Relaxed surfaces of YNa5O4 (Pmmn)

Miller indices refer to the conventional cell with roughly a = 7.6 Å, b = 7.6 Å, c = 5.4 Å. A slab's termination, or an adsorbate's site, needn't be the most stable one. Unless it was free, the lattice is the bulk crystal's, which may come from another functional.

A (101) slab (30 Na, 24 O and 6 Y atoms), relaxed in r2SCAN+rVV10:
60
Lattice="7.4734 0 0 0 9.4726 0 0 0 28.4785" pbc="T T F"
O 5.605 8.309 7.711
Na 4.045 0.296 7.791
Na 7.165 0.296 7.791
Na 3.831 4.283 8.423
Na 7.379 4.283 8.423
O 0.061 2.028 9.019
O 3.676 2.028 9.019
Y 5.605 7.214 9.509
O 5.605 5.008 9.572
O 1.868 4.744 9.717
Na 1.868 7.072 9.927
Y 1.868 2.59 9.951
Na 5.605 2.631 10.05
O 3.86 7.671 10.65
O 7.35 7.671 10.65
Na 3.828 0.44 11.02
Na 7.382 0.44 11.02
Na 3.77 5.291 11.143
Na 7.441 5.291 11.143
O 1.868 1.692 11.892
O 5.605 1.558 12.134
Na 0.076 2.765 12.898
Na 3.661 2.765 12.898
Na 3.848 7.509 12.874
Na 7.362 7.509 12.874
O 0.073 4.987 13.413
O 3.664 4.987 13.413
Na 1.868 0.697 14.039
Y 5.605 0.748 14.136
O 1.868 7.789 14.214
Y 1.868 5.647 14.343
O 5.605 8.079 14.265
Na 5.605 5.698 14.44
O 3.809 1.408 15.065
O 7.401 1.408 15.065
Na 3.813 3.63 15.581
Na 7.397 3.63 15.581
Na 0.111 8.359 15.604
Na 3.626 8.359 15.604
O 1.868 4.837 16.344
O 5.605 4.703 16.587
Na 0.033 1.104 17.336
Na 3.704 1.104 17.336
Na 0.091 5.955 17.458
Na 3.646 5.955 17.458
O 0.123 8.197 17.828
O 3.614 8.197 17.828
Na 1.868 3.764 18.429
Y 5.605 3.805 18.527
Na 5.605 8.796 18.552
O 5.605 1.651 18.761
O 1.868 1.387 18.906
Y 1.868 8.653 18.969
O 3.797 4.367 19.46
O 7.413 4.367 19.46
Na 0.095 2.112 20.056
Na 3.642 2.112 20.056
Na 0.309 6.099 20.687
Na 3.428 6.099 20.687
O 1.868 7.559 20.767

A (201) slab (40 Na, 32 O and 8 Y atoms), relaxed in r2SCAN+rVV10:
80
Lattice="7.4734 0 0 0 13.4132 0 0 0 27.1055" pbc="T T F"
Y 5.605 0.103 7.743
Na 3.852 10.155 7.789
Na 7.358 10.155 7.789
Na 1.868 0.019 8.222
Na 0.065 3.266 8.331
Na 3.671 3.266 8.331
O 5.605 11.503 8.308
O 3.898 0.836 8.592
O 7.312 0.836 8.592
O 1.868 4.555 8.639
Na 0.09 6.041 8.695
Na 3.647 6.041 8.695
O 5.605 4.506 8.849
O 1.868 11.141 8.769
O 0.07 8.313 9.122
O 3.666 8.313 9.122
Y 1.868 9.171 9.786
Na 5.605 8.946 9.92
Na 3.762 12.121 9.923
Na 7.448 12.121 9.923
Na 3.827 1.517 10.767
Na 7.383 1.517 10.767
Na 1.868 4.523 10.942
Y 5.605 4.464 11.011
Na 3.755 7.503 11.58
Na 7.455 7.503 11.58
O 5.605 2.442 11.82
O 3.843 5.301 11.848
O 7.367 5.301 11.848
O 1.868 2.118 11.92
O 1.868 9.017 11.916
O 0.071 12.616 12.111
O 3.665 12.616 12.111
O 5.605 8.959 12.19
Na 0.069 10.349 12.471
Na 3.668 10.349 12.471
Y 1.868 0.159 12.762
Na 5.605 0.268 12.819
Na 0.125 3.243 13.044
Na 3.612 3.243 13.044
Na 3.862 5.79 14.061
Na 7.348 5.79 14.061
Na 1.868 8.765 14.286
Y 5.605 8.873 14.344
Na 3.806 12.097 14.635
Na 7.404 12.097 14.635
O 1.868 0.073 14.915
O 3.808 9.829 14.995
O 7.402 9.829 14.995
O 5.605 0.015 15.19
O 5.605 6.915 15.186
O 0.106 3.731 15.258
O 3.631 3.731 15.258
O 1.868 6.59 15.286
Na 0.018 1.53 15.525
Na 3.719 1.53 15.525
Y 1.868 4.569 16.094
Na 5.605 4.509 16.163
Na 0.09 7.515 16.338
Na 3.646 7.515 16.338
Na 1.868 0.086 17.186
Na 0.025 10.324 17.182
Na 3.711 10.324 17.182
Y 5.605 13.275 17.32
O 3.807 0.719 17.984
O 7.403 0.719 17.984
O 1.868 4.527 18.256
O 5.605 11.305 18.336
Na 3.826 2.992 18.411
Na 7.384 2.992 18.411
O 5.605 4.477 18.467
O 0.161 8.197 18.514
O 3.575 8.197 18.514
Na 3.802 5.766 18.774
Na 7.408 5.766 18.774
O 1.868 10.943 18.798
Na 5.605 9.013 18.883
Na 0.115 12.29 19.316
Na 3.621 12.29 19.316
Y 1.868 8.93 19.362

A (100) slab (20 Na, 16 O and 4 Y atoms), relaxed in r2SCAN+rVV10:
40
Lattice="5.4828 0 0 0 7.4734 0 0 0 30.5136" pbc="T T F"
O 3.075 5.605 7.827
Na 4.507 4.021 7.883
Na 4.507 7.189 7.883
Y 1.652 5.605 9.387
O 0.434 3.835 9.549
O 0.434 7.375 9.549
Na 1.402 1.868 9.676
Na 4.138 3.858 10.948
Na 4.138 7.352 10.948
O 2.673 5.605 11.287
O 2.81 1.868 11.487
Na 1.352 3.742 11.865
Na 1.352 7.468 11.865
O 5.096 0.078 13.34
Y 3.957 1.868 13.31
O 5.096 3.658 13.34
Na 3.891 5.605 13.339
Na 1.343 0.078 14.828
Na 1.343 3.659 14.828
O 2.805 1.868 15.125
O 2.678 5.605 15.389
Na 4.14 3.814 15.686
Na 4.14 7.396 15.686
Na 1.592 1.868 17.174
O 0.387 3.815 17.174
Y 1.526 5.605 17.204
O 0.387 7.395 17.174
Na 4.131 0.006 18.649
Na 4.131 3.731 18.649
O 2.673 5.605 19.027
O 2.81 1.868 19.226
Na 1.345 0.121 19.565
Na 1.345 3.616 19.565
Na 4.081 5.605 20.837
O 5.048 0.099 20.965
O 5.048 3.638 20.965
Y 3.831 1.868 21.126
Na 0.975 0.284 22.63
Na 0.975 3.453 22.63
O 2.408 1.868 22.687

A (101) slab (50 Na, 40 O and 10 Y atoms), relaxed in r2SCAN+rVV10 with the first 38 atoms held:
100
Lattice="7.4734 0 0 0 9.4726 0 0 0 37.4206" pbc="T T F"
Y 1.868 5.656 14.367
Na 5.605 5.69 14.415
O 3.819 1.402 15.046
O 7.391 1.402 15.046
Na 3.811 3.615 15.595
Na 7.4 3.615 15.595
Na 0.074 8.379 15.634
Na 3.663 8.379 15.634
O 1.868 4.845 16.357
O 5.605 4.723 16.592
Na 3.811 1.19 17.316
Na 7.4 1.19 17.316
Na 0.074 5.954 17.355
Na 3.663 5.954 17.355
O 0.083 8.167 17.904
O 3.654 8.167 17.904
Na 1.868 3.878 18.535
Y 5.605 3.912 18.582
O 1.868 1.504 18.729
O 5.605 1.766 18.691
Y 1.868 8.83 18.838
Na 5.605 8.864 18.886
O 3.819 4.575 19.517
O 7.391 4.575 19.517
Na 0.074 2.08 20.105
Na 3.663 2.08 20.105
Na 3.811 6.788 20.066
Na 7.4 6.788 20.066
O 1.868 8.019 20.829
O 5.605 7.897 21.063
Na 3.811 4.363 21.787
Na 7.4 4.363 21.787
Na 0.074 9.127 21.826
Na 3.663 9.127 21.826
O 0.083 1.868 22.375
O 3.654 1.868 22.375
Na 1.868 7.052 23.006
Y 5.605 7.086 23.054
O 5.605 8.318 7.726
Na 4.047 0.307 7.785
Na 7.163 0.307 7.785
Na 3.831 4.298 8.427
Na 7.379 4.298 8.427
O 0.063 2.039 9.01
O 3.674 2.039 9.01
Y 5.605 7.225 9.526
O 5.605 5.019 9.58
O 1.868 4.753 9.721
Y 1.868 2.598 9.948
Na 1.868 7.079 9.931
Na 5.605 2.639 10.041
O 3.856 7.676 10.666
O 7.354 7.676 10.666
Na 3.824 0.449 11.013
Na 7.386 0.449 11.013
Na 3.766 5.297 11.153
Na 7.444 5.297 11.153
O 1.868 1.693 11.887
O 5.605 1.567 12.113
Na 0.082 2.769 12.9
Na 3.655 2.769 12.9
Na 3.834 7.517 12.891
Na 7.376 7.517 12.891
O 0.08 4.992 13.423
O 3.656 4.992 13.423
Na 1.868 0.697 14.055
Y 5.605 0.743 14.106
O 1.868 7.8 14.271
O 5.605 8.073 14.265
O 5.605 4.942 23.149
O 1.868 4.669 23.156
Y 1.868 2.527 23.315
Na 5.605 2.573 23.366
O 3.817 7.75 23.997
O 7.393 7.75 23.997
Na 3.819 0.5 24.52
Na 7.391 0.5 24.52
Na 0.098 5.225 24.529
Na 3.639 5.225 24.529
O 1.868 1.702 25.308
O 5.605 1.576 25.534
Na 0.03 7.446 26.268
Na 3.707 7.446 26.268
Na 0.088 2.82 26.408
Na 3.649 2.82 26.408
O 0.12 5.066 26.755
O 3.617 5.066 26.755
Na 1.868 0.63 27.379
Y 5.605 0.671 27.472
Na 5.605 5.663 27.489
O 5.605 7.989 27.699
O 1.868 7.723 27.841
Y 1.868 5.517 27.894
O 3.799 1.23 28.41
O 7.411 1.23 28.41
Na 0.094 8.444 28.994
Na 3.642 8.444 28.994
Na 0.31 2.962 29.636
Na 3.427 2.962 29.636
O 1.868 4.424 29.694
